Relaxed structures from a DFT study of P on Si's site at the C core of the basal 90° Shockley partial in SiC (P63mc)

They can include metastable forms and reference structures, such as a clean host or a free molecule. Learned potentials proposed many of the starting structures, and made any amorphous part.

The defect in the dipole's cell (C448PSi447, charge +1), relaxed in r2SCAN:
896
Lattice="19.5527 -20.1928 -1.5565 17.7566 20.1928 1.5522 0 0 12.3107" pbc="T T T"
Si 8.971 -2.394 -0.182
C 8.889 -5.504 -0.063
C 17.58 -17.965 -0.014
Si 19.37 -17.342 -0.009
C 19.456 -15.449 -0.011
Si 15.939 -14.795 -0.011
Si 21.243 -14.823 -0.012
C 15.97 -12.904 -0.011
C 21.284 -12.921 -0.013
Si 14.206 -12.275 -0.012
Si 19.512 -12.288 -0.012
Si 24.852 -12.309 -0.02
C 14.204 -10.4 -0.012
C 19.521 -10.395 -0.011
C 24.866 -10.399 -0.014
Si 12.429 -9.792 -0.014
Si 17.743 -9.766 -0.011
Si 23.084 -9.755 -0.012
Si 28.433 -9.761 -0.016
C 12.411 -7.915 -0.019
C 17.72 -7.872 -0.01
C 23.076 -7.845 -0.009
C 28.442 -7.833 -0.009
Si 8.882 -7.356 -0.035
Si 14.172 -7.287 -0.012
Si 19.49 -7.241 -0.009
Si 24.858 -7.198 -0.009
Si 30.235 -7.206 -0.017
C 14.129 -5.406 -0.009
C 19.435 -5.35 -0.008
C 24.829 -5.286 -0.003
C 30.261 -5.289 -0.021
Si 10.643 -4.896 -0.019
Si 5.407 -4.813 -0.021
Si 15.874 -4.75 -0.006
Si 21.202 -4.706 -0.009
Si 32.082 -4.689 -0.011
Si 26.619 -4.618 0.031
C 10.652 -3.06 -0.008
C 5.493 -2.925 -0.018
C 15.766 -2.849 0.001
C 21.083 -2.81 -0.011
C 32.164 -2.784 -0.016
Si 13.98 -2.271 0.003
Si 3.79 -2.239 0.011
Si 19.265 -2.197 -0.006
Si 24.641 -2.115 0.012
Si 30.375 -2.107 -0.029
C 13.721 -0.342 0.027
C 19.049 -0.312 -0.003
C 36.013 -0.303 -0.006
C 26.563 -2.684 0.091
C 4.059 -0.346 0.071
Si 5.933 0.244 0.12
P 11.984 0.219 0.079
Si 27.169 0.538 0.371
Si 9.383 0.214 1.19
C 8.074 -3.029 1.364
Si 25.078 0.535 1.404
C 8.967 2.093 1.408
C 20.233 -17.98 1.533
C 22.121 -15.466 1.529
C 16.807 -15.432 1.527
Si 18.584 -14.808 1.527
Si 23.919 -14.85 1.521
C 13.326 -12.881 1.528
C 18.624 -12.912 1.527
C 23.954 -12.939 1.521
Si 16.857 -12.282 1.527
Si 22.178 -12.295 1.525
C 11.549 -10.409 1.527
C 16.86 -10.397 1.527
C 22.191 -10.394 1.527
C 27.541 -10.411 1.522
Si 9.772 -9.809 1.524
Si 15.085 -9.778 1.527
Si 20.409 -9.762 1.528
Si 25.761 -9.754 1.525
C 9.764 -7.942 1.511
C 15.063 -7.892 1.526
C 20.391 -7.861 1.529
C 25.762 -7.833 1.529
Si 11.529 -7.329 1.527
Si 16.825 -7.257 1.528
Si 22.168 -7.225 1.529
Si 27.549 -7.188 1.534
C 6.257 -5.456 1.516
C 11.509 -5.463 1.53
C 16.771 -5.369 1.531
C 22.118 -5.33 1.531
C 27.557 -5.268 1.547
Si 8.028 -4.881 1.458
Si 13.244 -4.797 1.531
Si 18.527 -4.726 1.531
Si 23.892 -4.676 1.533
Si 29.385 -4.656 1.533
C 2.891 -2.871 1.541
C 13.17 -2.898 1.543
C 18.408 -2.831 1.533
C 23.774 -2.781 1.536
C 29.455 -2.759 1.533
Si 6.373 -2.359 1.526
Si 11.403 -2.335 1.521
Si 16.609 -2.218 1.542
Si 21.938 -2.175 1.533
Si 33.118 -2.173 1.527
C 11.182 -0.404 1.545
C 21.689 -0.292 1.53
C 33.362 -0.28 1.501
Si 19.892 0.329 1.539
Si 35.162 0.337 1.524
Si 29.926 0.395 1.524
C 19.724 2.221 1.542
Si 10.746 2.747 1.53
Si 5.18 2.798 1.543
Si 16.162 2.826 1.547
Si 21.47 2.866 1.54
Si 31.858 2.894 1.544
C 10.693 4.644 1.525
C 5.25 4.697 1.535
C 16.067 4.712 1.543
C 21.395 4.75 1.545
C 31.921 4.781 1.543
Si 7.054 5.309 1.508
Si 12.471 5.314 1.541
Si 17.841 5.357 1.542
Si 28.426 5.458 1.548
C 7.078 7.228 1.526
C 12.444 7.221 1.54
C 17.797 7.251 1.543
C 23.118 7.283 1.547
C 28.425 7.324 1.543
Si 10.655 7.853 1.537
Si 16.013 7.87 1.543
Si 21.342 7.888 1.544
Si 26.65 7.915 1.548
C 10.658 9.769 1.541
C 16.006 9.763 1.543
C 21.328 9.766 1.542
C 26.643 9.778 1.538
Si 14.229 10.402 1.543
Si 19.558 10.397 1.543
Si 24.867 10.382 1.54
C 14.251 12.308 1.546
C 19.572 12.287 1.544
C 24.865 12.251 1.535
Si 16.04 12.93 1.546
Si 21.347 12.898 1.542
C 16.096 14.824 1.549
C 21.39 14.781 1.543
Si 17.892 15.45 1.549
Si 27.661 -2.092 1.608
C 1.348 -0.317 1.55
C 16.374 -0.331 1.551
Si 3.153 0.303 1.567
Si 14.566 0.296 1.597
C 3.355 2.194 1.55
C 14.386 2.18 1.553
C 30.083 2.289 1.558
C 24.91 2.387 1.552
Si 26.662 2.992 1.602
C 26.664 4.848 1.574
Si 23.147 5.404 1.551
C 18.006 17.346 1.555
Si 16.257 17.995 1.552
C 28.155 -0.239 1.737
C 6.756 -0.522 1.757
C 8.295 -0.531 2.478
Si 8.807 -2.362 2.908
Si 8.882 -7.341 3.046
C 8.88 -5.477 3.02
Si 10.618 -4.833 3.049
Si 24.682 -2.119 3.044
C 24.407 -0.237 3.001
C 30.82 -0.248 3.015
Si 22.553 0.36 3.049
Si 7.935 2.722 2.975
C 7.955 4.64 3.024
C 17.576 -17.964 3.066
Si 19.367 -17.341 3.069
C 19.453 -15.448 3.067
Si 15.949 -14.782 3.067
Si 21.241 -14.822 3.066
C 15.977 -12.896 3.067
C 21.283 -12.92 3.064
Si 14.208 -12.277 3.068
Si 19.511 -12.288 3.066
Si 24.855 -12.311 3.058
C 14.207 -10.403 3.067
C 19.52 -10.395 3.067
C 24.867 -10.4 3.063
Si 12.432 -9.796 3.065
Si 17.742 -9.767 3.067
Si 23.085 -9.756 3.066
Si 28.433 -9.76 3.064
C 12.418 -7.925 3.06
C 17.719 -7.873 3.067
C 23.077 -7.845 3.068
C 28.442 -7.832 3.074
Si 14.174 -7.287 3.064
Si 19.489 -7.242 3.068
Si 24.859 -7.199 3.068
Si 30.235 -7.206 3.075
C 14.133 -5.406 3.065
C 19.433 -5.351 3.07
C 24.831 -5.289 3.069
C 30.263 -5.29 3.084
Si 5.408 -4.819 3.065
Si 15.875 -4.749 3.072
Si 21.199 -4.708 3.07
Si 32.088 -4.697 3.074
Si 26.622 -4.62 3.075
C 5.499 -2.939 3.072
C 10.578 -2.925 3.053
C 15.769 -2.853 3.078
C 21.077 -2.815 3.07
C 32.183 -2.802 3.079
C 26.571 -2.688 3.078
Si 13.983 -2.252 3.089
Si 3.785 -2.248 3.08
Si 19.262 -2.2 3.074
Si 30.413 -2.111 3.07
C 13.694 -0.366 3.139
C 3.978 -0.35 3.108
C 19.038 -0.315 3.07
C 36.003 -0.302 3.075
Si 5.768 0.241 3.145
Si 0.505 0.321 3.093
Si 17.242 0.312 3.084
Si 32.564 0.361 3.052
C 6.07 2.131 3.066
C 11.664 2.117 3.087
C 17.07 2.204 3.082
C 22.353 2.247 3.081
C 32.711 2.256 3.076
C 27.526 2.377 3.148
Si 2.487 2.831 3.092
Si 13.457 2.79 3.094
Si 18.828 2.845 3.079
Si 24.071 2.93 3.101
Si 34.485 2.871 3.076
Si 29.277 2.999 3.093
C 13.378 4.681 3.081
C 18.74 4.73 3.081
C 24.03 4.802 3.101
C 29.3 4.852 3.083
Si 9.758 5.276 3.065
Si 15.16 5.338 3.083
Si 20.501 5.375 3.082
Si 25.782 5.445 3.107
Si 31.07 5.436 3.082
C 9.76 7.202 3.073
C 15.122 7.238 3.082
C 20.462 7.263 3.082
C 25.769 7.312 3.091
Si 7.978 7.863 3.068
Si 13.334 7.861 3.082
Si 18.683 7.879 3.082
Si 23.993 7.904 3.086
Si 29.31 7.918 3.082
C 13.332 9.765 3.082
C 18.672 9.765 3.082
C 23.983 9.771 3.08
Si 11.553 10.419 3.081
Si 16.898 10.4 3.082
Si 22.211 10.39 3.081
C 11.568 12.342 3.085
C 16.919 12.297 3.084
C 22.217 12.271 3.08
Si 18.699 12.918 3.084
Si 23.989 12.867 3.074
Si 13.366 12.951 3.084
C 18.754 14.808 3.087
C 13.412 14.851 3.085
Si 20.538 15.427 3.085
Si 15.222 15.467 3.087
C 15.33 17.366 3.088
Si 18.912 17.979 3.094
Si 11.833 0.228 3.192
Si 27.875 0.565 3.443
Si 8.34 0.216 4.297
C 8.06 -3.006 4.496
Si 29.97 0.54 4.473
C 8.797 2.081 4.501
C 20.232 -17.978 4.607
Si 22.037 -17.359 4.61
C 22.12 -15.464 4.603
C 16.805 -15.434 4.606
Si 18.584 -14.809 4.607
Si 23.918 -14.848 4.596
C 13.322 -12.888 4.607
C 18.623 -12.912 4.606
C 23.954 -12.938 4.597
Si 16.857 -12.281 4.607
Si 22.178 -12.295 4.602
C 11.549 -10.409 4.604
C 16.86 -10.396 4.607
C 22.191 -10.394 4.604
C 27.539 -10.411 4.599
Si 9.773 -9.809 4.599
Si 15.085 -9.776 4.605
Si 20.409 -9.761 4.605
Si 25.76 -9.753 4.603
C 9.765 -7.943 4.584
C 15.062 -7.89 4.605
C 20.393 -7.859 4.607
C 25.761 -7.83 4.608
Si 11.527 -7.323 4.59
Si 16.825 -7.257 4.607
Si 22.17 -7.223 4.607
Si 27.544 -7.178 4.613
C 6.258 -5.461 4.597
C 11.507 -5.454 4.582
C 16.771 -5.37 4.609
C 22.125 -5.325 4.608
C 27.534 -5.244 4.625
Si 8.02 -4.869 4.557
Si 13.249 -4.801 4.604
Si 18.527 -4.727 4.61
Si 23.903 -4.669 4.607
Si 29.339 -4.604 4.609
C 2.893 -2.865 4.621
C 13.182 -2.917 4.613
C 18.41 -2.833 4.613
C 23.807 -2.766 4.599
C 29.337 -2.63 4.605
Si 11.418 -2.366 4.628
Si 6.376 -2.299 4.608
Si 16.613 -2.218 4.618
Si 21.949 -2.173 4.602
Si 33.128 -2.174 4.609
C 1.363 -0.317 4.64
C 16.401 -0.331 4.622
C 21.689 -0.293 4.579
C 33.362 -0.282 4.607
Si 14.597 0.288 4.644
Si 19.889 0.328 4.6
Si 35.16 0.338 4.617
Si 25.117 0.387 4.6
C 3.369 2.188 4.634
C 14.398 2.18 4.623
C 19.719 2.22 4.616
C 24.957 2.285 4.633
C 30.141 2.391 4.621
Si 10.68 2.688 4.602
Si 5.2 2.784 4.628
Si 16.164 2.827 4.621
Si 21.463 2.866 4.617
Si 31.892 2.937 4.618
C 10.656 4.617 4.61
C 5.257 4.687 4.615
C 16.072 4.714 4.62
C 21.392 4.751 4.621
C 26.662 4.834 4.649
C 31.941 4.81 4.619
Si 7.062 5.296 4.588
Si 12.453 5.298 4.617
Si 17.842 5.358 4.62
Si 23.141 5.417 4.627
Si 28.425 5.448 4.631
C 7.081 7.221 4.604
C 12.436 7.214 4.618
C 17.799 7.252 4.621
C 23.114 7.291 4.624
C 28.425 7.317 4.623
Si 10.653 7.854 4.614
Si 16.015 7.872 4.62
Si 21.339 7.891 4.622
Si 26.651 7.914 4.627
C 10.657 9.77 4.618
C 16.007 9.765 4.621
C 21.327 9.768 4.62
C 26.643 9.776 4.616
Si 14.23 10.405 4.621
Si 19.557 10.397 4.621
Si 24.868 10.384 4.617
C 14.251 12.311 4.623
C 19.571 12.287 4.622
C 24.867 12.256 4.612
Si 16.04 12.931 4.623
Si 21.346 12.898 4.62
C 16.096 14.825 4.625
C 21.389 14.779 4.621
Si 17.892 15.451 4.626
C 18.005 17.35 4.632
Si 16.254 17.995 4.63
Si 27.379 -2.064 4.674
C 6.598 -0.402 4.686
Si 3.181 0.298 4.666
Si 26.668 2.973 4.676
C 11.024 -0.534 4.828
C 26.892 -0.232 4.798
C 9.485 -0.553 5.513
Si 8.973 -2.387 5.971
C 17.58 -17.965 6.141
Si 19.37 -17.342 6.146
C 19.456 -15.449 6.145
Si 15.939 -14.795 6.144
Si 21.243 -14.823 6.144
C 15.97 -12.904 6.144
C 21.284 -12.921 6.142
Si 14.206 -12.275 6.144
Si 19.512 -12.288 6.143
Si 24.853 -12.309 6.135
C 14.204 -10.4 6.143
C 19.521 -10.395 6.144
C 24.866 -10.399 6.141
Si 12.429 -9.79 6.142
Si 17.743 -9.766 6.144
Si 23.084 -9.755 6.143
Si 28.433 -9.761 6.139
C 12.411 -7.913 6.137
C 17.721 -7.872 6.145
C 23.076 -7.844 6.146
C 28.442 -7.832 6.146
Si 8.882 -7.354 6.121
Si 14.171 -7.284 6.144
Si 19.491 -7.241 6.146
Si 24.858 -7.198 6.147
Si 30.235 -7.206 6.138
C 8.89 -5.503 6.093
C 14.13 -5.405 6.147
C 19.436 -5.35 6.148
C 30.261 -5.289 6.135
Si 10.643 -4.887 6.137
Si 5.408 -4.813 6.134
Si 15.875 -4.75 6.149
Si 21.202 -4.706 6.146
Si 32.082 -4.689 6.144
C 10.654 -3.053 6.148
C 5.493 -2.926 6.136
C 21.084 -2.811 6.144
C 32.164 -2.784 6.139
Si 19.267 -2.198 6.15
Si 30.375 -2.107 6.127
C 24.23 -0.261 6.104
C 36.013 -0.303 6.149
C 30.643 -0.216 6.079
Si 22.487 0.351 6.129
Si 32.497 0.372 6.124
C 11.69 2.12 6.14
Si 7.949 2.725 6.09
C 7.959 4.644 6.125
Si 9.758 5.284 6.144
Si 7.978 7.864 6.146
C 24.829 -5.286 6.152
Si 26.619 -4.618 6.186
C 15.773 -2.857 6.156
C 26.563 -2.684 6.247
Si 13.991 -2.256 6.159
Si 3.79 -2.238 6.165
Si 24.641 -2.116 6.167
C 13.782 -0.367 6.181
C 4.058 -0.346 6.226
C 19.053 -0.313 6.152
Si 11.991 0.232 6.224
Si 0.501 0.323 6.167
Si 17.243 0.312 6.165
C 6.101 2.14 6.183
C 17.067 2.203 6.162
C 22.344 2.246 6.152
C 32.699 2.257 6.155
C 27.514 2.354 6.227
Si 13.467 2.798 6.152
Si 18.827 2.842 6.159
Si 24.065 2.934 6.155
Si 29.268 2.947 6.176
Si 34.481 2.868 6.158
C 13.383 4.688 6.155
C 18.74 4.729 6.159
C 24.027 4.803 6.159
C 29.293 4.821 6.169
Si 15.162 5.341 6.157
Si 20.502 5.373 6.161
Si 25.782 5.443 6.181
Si 31.063 5.425 6.16
C 9.76 7.209 6.152
C 15.124 7.24 6.158
C 20.462 7.262 6.161
C 25.769 7.311 6.167
Si 13.335 7.861 6.156
Si 18.684 7.879 6.16
Si 23.993 7.903 6.163
Si 29.31 7.92 6.16
C 13.334 9.764 6.158
C 18.672 9.765 6.16
C 23.983 9.771 6.157
Si 11.555 10.414 6.159
Si 16.898 10.4 6.16
Si 22.211 10.39 6.159
C 11.574 12.33 6.163
C 16.918 12.298 6.162
C 22.217 12.27 6.158
Si 13.369 12.948 6.164
Si 18.699 12.919 6.162
Si 23.99 12.865 6.153
C 13.418 14.847 6.167
C 18.754 14.809 6.164
Si 20.539 15.43 6.163
Si 15.225 15.466 6.166
C 15.336 17.364 6.169
Si 18.914 17.98 6.174
Si 5.931 0.244 6.276
Si 27.169 0.538 6.526
Si 9.403 0.207 7.355
C 8.074 -3.027 7.518
Si 8.028 -4.878 7.612
Si 25.077 0.535 7.559
C 8.969 2.095 7.566
C 20.233 -17.98 7.688
C 22.121 -15.466 7.684
C 16.807 -15.432 7.682
Si 18.584 -14.808 7.682
Si 23.919 -14.85 7.676
C 13.326 -12.881 7.683
C 18.624 -12.912 7.682
C 23.954 -12.939 7.676
Si 16.857 -12.281 7.682
Si 22.178 -12.295 7.68
C 11.549 -10.409 7.682
C 16.86 -10.397 7.682
C 22.191 -10.394 7.682
C 27.541 -10.411 7.678
Si 9.772 -9.807 7.679
Si 15.085 -9.777 7.682
Si 20.409 -9.762 7.683
Si 25.761 -9.754 7.68
C 9.764 -7.941 7.667
C 15.063 -7.892 7.681
C 20.391 -7.861 7.685
C 25.762 -7.833 7.685
Si 11.528 -7.325 7.682
Si 16.825 -7.258 7.684
Si 22.168 -7.225 7.685
Si 27.549 -7.188 7.69
C 6.257 -5.455 7.671
C 11.508 -5.459 7.687
C 16.772 -5.37 7.687
C 22.118 -5.33 7.687
C 27.557 -5.268 7.702
Si 13.242 -4.789 7.684
Si 18.528 -4.727 7.687
Si 23.892 -4.676 7.689
Si 29.385 -4.656 7.688
C 2.891 -2.871 7.696
C 13.168 -2.895 7.697
C 18.411 -2.832 7.689
C 23.774 -2.781 7.691
C 29.455 -2.759 7.688
Si 6.372 -2.359 7.681
Si 11.399 -2.311 7.681
Si 16.613 -2.218 7.695
Si 21.938 -2.175 7.688
Si 33.118 -2.173 7.682
C 1.348 -0.317 7.706
C 16.39 -0.331 7.713
C 21.688 -0.293 7.686
C 33.362 -0.28 7.656
Si 3.153 0.303 7.723
Si 14.576 0.287 7.73
Si 19.891 0.329 7.696
Si 35.163 0.337 7.679
Si 29.926 0.395 7.679
C 3.355 2.194 7.706
C 14.383 2.178 7.704
C 19.723 2.22 7.697
C 30.083 2.289 7.714
C 24.91 2.387 7.707
Si 5.181 2.797 7.699
Si 10.75 2.76 7.664
Si 16.157 2.825 7.7
Si 21.469 2.866 7.695
Si 31.858 2.894 7.699
C 5.25 4.697 7.691
C 10.69 4.658 7.686
C 16.068 4.712 7.697
C 21.395 4.75 7.7
C 26.664 4.847 7.729
C 31.921 4.781 7.698
Si 7.055 5.309 7.663
Si 12.47 5.319 7.693
Si 17.84 5.357 7.697
Si 23.147 5.404 7.706
Si 28.426 5.458 7.703
C 7.079 7.229 7.682
C 12.444 7.225 7.696
C 17.798 7.251 7.698
C 23.118 7.283 7.703
C 28.425 7.324 7.698
Si 10.655 7.854 7.693
Si 16.014 7.872 7.698
Si 21.342 7.888 7.7
Si 26.65 7.916 7.704
C 10.658 9.77 7.697
C 16.007 9.764 7.699
C 21.328 9.766 7.698
C 26.643 9.778 7.694
Si 14.229 10.402 7.699
Si 19.558 10.397 7.699
Si 24.867 10.383 7.695
C 14.251 12.308 7.702
C 19.572 12.287 7.7
C 24.866 12.252 7.69
Si 16.04 12.93 7.702
Si 21.347 12.898 7.697
C 16.096 14.824 7.704
C 21.39 14.781 7.698
Si 17.892 15.45 7.705
C 18.007 17.346 7.71
Si 16.257 17.995 7.707
Si 27.661 -2.092 7.763
C 11.154 -0.421 7.751
Si 26.662 2.992 7.758
C 6.747 -0.523 7.913
C 28.155 -0.239 7.892
C 8.279 -0.527 8.624
Si 8.804 -2.356 9.061
Si 7.938 2.72 9.123
C 17.576 -17.964 9.221
Si 19.367 -17.341 9.224
C 19.453 -15.448 9.222
Si 15.949 -14.782 9.222
Si 21.241 -14.822 9.221
C 15.977 -12.896 9.222
C 21.283 -12.92 9.219
Si 14.208 -12.277 9.223
Si 19.511 -12.288 9.221
Si 24.854 -12.311 9.213
C 14.207 -10.403 9.222
C 19.52 -10.395 9.222
C 24.868 -10.4 9.219
Si 12.432 -9.796 9.22
Si 17.742 -9.767 9.222
Si 23.085 -9.756 9.221
Si 28.433 -9.761 9.22
C 12.418 -7.925 9.215
C 17.719 -7.873 9.223
C 23.077 -7.845 9.223
C 28.442 -7.832 9.229
Si 8.882 -7.34 9.201
Si 14.174 -7.286 9.218
Si 19.489 -7.242 9.224
Si 24.859 -7.199 9.223
Si 30.235 -7.206 9.231
C 8.88 -5.476 9.176
C 14.133 -5.405 9.219
C 19.433 -5.351 9.227
C 24.831 -5.289 9.225
C 30.263 -5.29 9.239
Si 5.408 -4.819 9.22
Si 10.617 -4.83 9.208
Si 15.876 -4.748 9.225
Si 21.199 -4.708 9.226
Si 32.088 -4.697 9.23
Si 26.622 -4.621 9.231
C 5.498 -2.94 9.228
C 10.576 -2.919 9.219
C 15.77 -2.852 9.233
C 21.077 -2.815 9.227
C 32.183 -2.802 9.234
C 26.571 -2.688 9.234
Si 13.984 -2.252 9.236
Si 3.785 -2.248 9.236
Si 19.263 -2.2 9.23
Si 24.682 -2.119 9.2
Si 30.413 -2.111 9.225
C 19.038 -0.315 9.231
C 36.003 -0.302 9.23
C 24.407 -0.237 9.157
C 30.82 -0.248 9.17
Si 0.505 0.321 9.248
Si 17.243 0.313 9.242
Si 22.553 0.36 9.205
Si 32.564 0.361 9.207
C 6.071 2.13 9.222
C 11.668 2.119 9.238
C 17.07 2.204 9.237
C 22.353 2.247 9.237
C 32.711 2.256 9.232
Si 2.487 2.831 9.247
Si 13.459 2.791 9.24
Si 18.828 2.845 9.234
Si 34.485 2.871 9.232
Si 29.277 2.999 9.248
C 7.955 4.639 9.181
C 13.378 4.682 9.235
C 18.74 4.73 9.236
C 29.3 4.852 9.238
Si 9.758 5.274 9.22
Si 15.16 5.338 9.236
Si 20.501 5.375 9.238
Si 31.07 5.436 9.237
C 9.76 7.201 9.232
C 15.122 7.238 9.237
C 20.462 7.263 9.238
C 25.769 7.312 9.246
Si 7.978 7.862 9.225
Si 13.334 7.861 9.237
Si 18.684 7.879 9.237
Si 23.993 7.904 9.241
Si 29.31 7.919 9.238
C 13.332 9.765 9.239
C 18.672 9.765 9.237
C 23.983 9.771 9.235
Si 11.553 10.419 9.237
Si 16.898 10.4 9.238
Si 22.211 10.391 9.236
C 11.568 12.342 9.24
C 16.919 12.297 9.24
C 22.217 12.271 9.235
Si 18.699 12.918 9.239
Si 23.989 12.868 9.229
Si 13.366 12.951 9.239
C 18.754 14.808 9.242
C 13.412 14.851 9.241
Si 20.539 15.427 9.24
Si 15.222 15.467 9.242
C 15.33 17.366 9.244
Si 18.912 17.979 9.25
C 3.976 -0.35 9.266
C 13.701 -0.366 9.291
Si 5.766 0.24 9.3
Si 11.848 0.232 9.323
C 27.526 2.378 9.304
Si 24.071 2.93 9.257
C 24.03 4.802 9.256
Si 25.782 5.445 9.262
Si 27.875 0.565 9.599
Si 8.338 0.213 10.441
Si 29.97 0.54 10.628
C 9.765 -7.944 10.739
Si 11.528 -7.326 10.744
C 11.508 -5.456 10.738
Si 8.019 -4.87 10.712
C 8.059 -3.005 10.653
C 21.689 -0.293 10.735
C 8.797 2.077 10.656
Si 10.673 2.67 10.738
Si 7.061 5.296 10.742
C 20.232 -17.978 10.762
Si 22.037 -17.358 10.765
C 22.12 -15.464 10.758
C 16.805 -15.434 10.761
Si 18.583 -14.809 10.762
Si 23.918 -14.848 10.751
C 13.322 -12.888 10.762
C 18.623 -12.912 10.761
C 23.954 -12.938 10.752
Si 16.857 -12.281 10.762
Si 22.178 -12.295 10.757
C 11.549 -10.409 10.759
C 16.86 -10.397 10.762
C 22.191 -10.394 10.76
C 27.54 -10.412 10.755
Si 9.773 -9.809 10.754
Si 15.085 -9.776 10.76
Si 20.409 -9.761 10.761
Si 25.761 -9.754 10.758
C 15.062 -7.89 10.759
C 20.393 -7.859 10.762
C 25.761 -7.831 10.763
Si 16.824 -7.257 10.762
Si 22.17 -7.223 10.762
Si 27.545 -7.179 10.768
C 6.258 -5.461 10.753
C 16.77 -5.368 10.765
C 22.125 -5.325 10.764
C 27.535 -5.244 10.781
Si 13.25 -4.806 10.758
Si 18.526 -4.727 10.765
Si 23.904 -4.669 10.762
Si 29.339 -4.604 10.764
C 2.893 -2.865 10.777
C 13.183 -2.917 10.767
C 18.407 -2.832 10.769
C 23.808 -2.766 10.754
C 29.337 -2.63 10.761
Si 11.421 -2.38 10.79
Si 6.375 -2.301 10.764
Si 16.61 -2.218 10.771
Si 21.949 -2.172 10.758
Si 33.128 -2.174 10.764
Si 27.379 -2.064 10.829
C 6.602 -0.404 10.844
C 1.362 -0.317 10.796
C 16.389 -0.331 10.786
C 33.362 -0.282 10.762
Si 3.18 0.298 10.822
Si 14.591 0.299 10.781
Si 19.891 0.329 10.757
Si 35.16 0.338 10.772
Si 25.118 0.387 10.755
C 3.369 2.188 10.789
C 14.4 2.182 10.776
C 19.719 2.22 10.772
C 24.957 2.285 10.788
C 30.141 2.391 10.777
Si 5.2 2.784 10.782
Si 16.17 2.829 10.775
Si 21.463 2.866 10.772
Si 31.892 2.937 10.773
Si 26.668 2.973 10.831
C 10.66 4.601 10.772
C 5.257 4.687 10.77
C 16.072 4.714 10.775
C 21.392 4.751 10.776
C 26.662 4.834 10.805
C 31.941 4.81 10.774
Si 12.454 5.293 10.77
Si 17.843 5.359 10.775
Si 23.141 5.417 10.782
Si 28.426 5.448 10.787
C 7.081 7.22 10.759
C 12.436 7.21 10.774
C 17.799 7.252 10.776
C 23.114 7.291 10.78
C 28.425 7.317 10.779
Si 10.653 7.853 10.77
Si 16.014 7.871 10.775
Si 21.339 7.891 10.777
Si 26.651 7.914 10.782
C 10.658 9.769 10.774
C 16.007 9.764 10.777
C 21.327 9.768 10.775
C 26.643 9.776 10.771
Si 14.23 10.404 10.776
Si 19.557 10.397 10.776
Si 24.868 10.385 10.773
C 14.251 12.31 10.778
C 19.571 12.287 10.777
C 24.867 12.257 10.767
Si 16.04 12.931 10.779
Si 21.346 12.898 10.775
C 16.096 14.825 10.781
C 21.389 14.779 10.777
Si 17.892 15.451 10.782
C 18.006 17.35 10.787
Si 16.254 17.995 10.785
C 11.043 -0.519 11.044
C 26.892 -0.232 10.954
C 9.494 -0.55 11.67
C 30.643 -0.216 12.235
Si 7.947 2.727 12.242
C 24.231 -0.261 12.259
Si 0.5 0.323 12.322
Si 17.24 0.314 12.321
Si 22.488 0.351 12.285
Si 32.497 0.371 12.28
C 6.101 2.14 12.338
C 11.709 2.054 12.302
C 17.068 2.205 12.318
C 22.344 2.246 12.307
C 32.699 2.257 12.31
Si 13.49 2.792 12.31
Si 18.829 2.843 12.314
Si 24.065 2.934 12.31
Si 29.268 2.947 12.331
Si 34.481 2.868 12.313
C 7.959 4.643 12.28
C 13.377 4.675 12.311
C 18.74 4.729 12.315
C 24.027 4.803 12.314
C 29.293 4.821 12.324
Si 9.758 5.278 12.299
Si 15.162 5.337 12.312
Si 20.502 5.374 12.316
Si 25.782 5.443 12.336
Si 31.063 5.425 12.315
C 9.76 7.204 12.307
C 15.121 7.236 12.313
C 20.462 7.262 12.316
C 25.769 7.311 12.323
Si 7.978 7.862 12.301
Si 13.334 7.859 12.311
Si 18.684 7.879 12.315
Si 23.993 7.903 12.318
Si 29.31 7.92 12.315
C 13.333 9.762 12.313
C 18.672 9.765 12.315
C 23.983 9.771 12.312
Si 11.555 10.414 12.314
Si 16.898 10.4 12.316
Si 22.211 10.39 12.314
C 11.574 12.33 12.318
C 16.918 12.297 12.317
C 22.217 12.27 12.313
Si 13.369 12.948 12.319
Si 18.699 12.919 12.317
Si 23.99 12.865 12.308
C 13.418 14.847 12.323
C 18.754 14.809 12.319
Si 20.539 15.43 12.318
Si 15.225 15.466 12.321
C 15.336 17.364 12.324
Si 18.914 17.98 12.33
C 27.514 2.354 12.383
